Relaxed point defects in Nb2CuAlZn2 (C2/m)

Each is one defect in a periodic cell, named by the atoms that it adds and removes. Nearby atoms may have rearranged, and its site needn't be the most stable one. Unless it was free, the lattice is the bulk crystal's, which may come from another functional.

One Nb vacancy (Al8Cu8Nb15Zn16), relaxed in r2SCAN:
47
Lattice="-8.5513 -5.0012 0.0029 17.1026 0 -0.0059 -5.5723 0 8.1992" pbc="T T T"
Zn -2.139 -3.756 0.006
Zn 6.413 -1.245 0.003
Cu 8.55 0 0
Nb 0.045 -2.453 1.57
Nb 8.596 -2.548 1.567
Nb 4.25 0 1.571
Nb 12.843 0 1.567
Al 2.904 -2.536 2.05
Al 11.455 -2.465 2.047
Al 7.158 0 2.039
Al 15.667 0 2.044
Nb -2.799 -2.507 2.54
Nb 5.752 -2.494 2.537
Nb 10.023 0 2.533
Zn -0.651 -3.753 4.101
Zn 3.631 -3.755 4.106
Zn -4.906 -3.736 4.106
Zn 7.887 -3.748 4.098
Cu 1.493 -2.519 4.106
Cu 10.044 -2.482 4.103
Zn -0.664 -1.254 4.101
Zn 3.645 -1.265 4.103
Zn -4.92 -1.247 4.109
Zn 7.9 -1.248 4.098
Cu -2.789 0 4.112
Cu 5.768 0 4.097
Nb -2.778 -2.491 5.65
Nb 5.773 -2.511 5.647
Nb 1.507 0 5.597
Nb 10.061 0 5.646
Al 0.093 -2.502 6.149
Al 8.644 -2.499 6.146
Al 4.377 0 6.144
Al -4.177 0 6.158
Nb 2.969 -2.493 6.65
Nb -1.306 0 6.65
Nb 7.244 0 6.636
Nb -5.582 -2.508 6.652
Zn -3.428 -3.753 8.194
Zn 0.833 -3.751 8.194
Zn 5.121 -3.744 8.185
Cu -9.848 -2.502 8.196
Cu -1.297 -2.499 8.193
Zn -3.43 -1.258 8.188
Zn 9.385 -1.25 8.191
Zn 5.123 -1.248 8.191
Cu 11.513 0 8.178

One Cu vacancy (Al8Cu7Nb16Zn16), relaxed in r2SCAN:
47
Lattice="-8.5513 -5.0012 0.0029 17.1026 0 -0.0059 -5.5723 0 8.1992" pbc="T T T"
Zn 10.608 -3.765 0.022
Zn -2.139 -3.748 0.003
Cu -4.276 -2.501 0.001
Cu 4.276 -2.501 -0.001
Zn 6.412 -1.253 0
Zn 2.056 -1.236 0.025
Cu 8.551 0 -0.003
Nb 4.272 0 1.543
Nb 12.876 0 1.534
Nb 0.02 -2.533 1.577
Nb 8.571 -2.468 1.574
Al 2.885 -2.502 2.043
Al 11.436 -2.499 2.04
Al -1.305 0 2.007
Al 7.151 0 2.048
Nb -2.787 -2.487 2.532
Nb 5.764 -2.514 2.529
Nb 10.02 0 2.541
Nb 1.499 0 2.592
Zn -9.208 -3.752 4.109
Zn 3.636 -3.752 4.091
Zn -4.914 -3.749 4.095
Zn -0.658 -3.749 4.104
Cu -7.062 -2.501 4.101
Cu 1.49 -2.501 4.098
Zn 3.637 -1.252 4.092
Zn 7.893 -1.252 4.101
Zn -4.916 -1.249 4.093
Zn -0.657 -1.249 4.106
Cu -2.786 0 4.1
Cu 5.765 0 4.097
Nb 10.031 0 5.601
Nb -2.785 -2.487 5.667
Nb 5.766 -2.514 5.664
Nb 1.51 0 5.652
Al 4.379 0 6.145
Al -8.457 -2.502 6.156
Al 0.094 -2.499 6.153
Al 12.835 0 6.186
Nb -5.592 -2.533 6.622
Nb 2.959 -2.468 6.619
Nb -1.346 0 6.659
Nb 7.258 0 6.651
Zn 0.923 -3.765 8.171
Zn -3.433 -3.748 8.196
Zn 5.118 -1.253 8.193
Zn -7.629 -1.236 8.174

One Zn vacancy (Al8Cu8Nb16Zn15), relaxed in r2SCAN:
47
Lattice="-8.5513 -5.0012 0.0029 17.1026 0 -0.0059 -5.5723 0 8.1992" pbc="T T T"
Cu 8.592 -4.948 0.029
Zn -2.139 -3.751 0.002
Zn 2.138 -3.751 -0.001
Zn -2.138 -1.25 0.001
Zn 6.413 -1.25 -0.002
Zn 2.163 -1.152 0.038
Cu 8.56 -0.01 0.001
Nb 0.018 -2.495 1.545
Nb 12.826 -0.02 1.541
Nb 8.55 -2.509 1.554
Nb 4.312 -0.021 1.578
Al -5.708 -2.594 1.977
Al 2.883 -2.508 2.044
Al 7.166 0 2.046
Al -1.403 -0.004 2.054
Nb -2.811 -2.501 2.536
Nb 5.759 -2.496 2.543
Nb 10.036 -0.017 2.527
Nb 1.469 -0.023 2.581
Cu -2.783 -4.997 4.103
Zn -9.2 -3.751 4.102
Zn -0.648 -3.751 4.099
Zn 3.625 -3.76 4.096
Zn -4.922 -3.742 4.102
Cu 1.486 -2.505 4.095
Cu 10.044 -2.497 4.086
Zn -4.924 -1.25 4.1
Zn -0.658 -1.256 4.099
Zn 3.627 -1.25 4.097
Zn 7.912 -1.245 4.096
Cu -2.79 -0.003 4.109
Nb 5.786 -2.478 5.614
Nb 1.514 -5 5.661
Nb -2.782 -2.483 5.668
Nb 1.496 -0.005 5.652
Al -8.445 -2.497 6.147
Al 0.089 -2.501 6.148
Al -4.18 -4.993 6.153
Al 4.411 -4.908 6.221
Nb -9.847 -4.993 6.644
Nb 2.943 -2.479 6.617
Nb 7.237 -0.005 6.65
Nb -5.571 -2.48 6.654
Zn 0.843 -3.751 8.196
Cu -9.889 -2.554 8.168
Cu -1.305 -2.491 8.194
Zn 5.091 -1.348 8.157

One Al vacancy (Al7Cu8Nb16Zn16), relaxed in r2SCAN:
47
Lattice="-8.5513 -5.0012 0.0029 17.1026 0 -0.0059 -5.5723 0 8.1992" pbc="T T T"
Zn -2.135 -3.745 0.002
Cu 4.286 -2.514 0.004
Cu 12.837 -2.487 0.001
Zn 6.416 -1.256 -0.001
Zn 6.445 -3.776 0.108
Zn -2.106 -1.225 0.111
Cu -0.001 0 0.064
Nb 0.027 -2.528 1.544
Nb 8.578 -2.473 1.541
Nb 4.29 0 1.557
Nb 12.834 0 1.562
Al 2.883 -2.501 2.048
Al 7.158 0 2.047
Al -5.669 -2.501 2.051
Nb 1.482 0 2.531
Nb 10.027 0 2.537
Nb -2.813 -2.528 2.556
Nb 5.738 -2.473 2.553
Zn 7.872 -3.776 3.986
Zn -0.68 -1.225 3.989
Cu 14.318 0 4.03
Zn -4.93 -3.752 4.102
Zn -0.651 -3.745 4.097
Zn 3.628 -3.749 4.098
Cu -7.072 -2.514 4.095
Cu 1.479 -2.487 4.093
Zn -4.924 -1.252 4.101
Zn 7.9 -1.256 4.094
Zn 3.621 -1.249 4.099
Cu 5.765 0 4.1
Nb 1.486 0 5.646
Nb -2.769 -2.495 5.656
Nb 5.782 -2.506 5.653
Nb 10.048 0 5.661
Al 0.096 -2.501 6.148
Al -4.179 0 6.149
Al 4.372 0 6.146
Al -8.455 -2.501 6.151
Nb -5.589 -2.495 6.643
Nb 2.962 -2.506 6.64
Nb -1.304 0 6.632
Nb 7.258 0 6.647
Zn -3.429 -3.752 8.196
Zn 5.117 -3.749 8.194
Zn -3.435 -1.252 8.197
Zn 5.123 -1.249 8.194
Cu 2.979 0 8.193
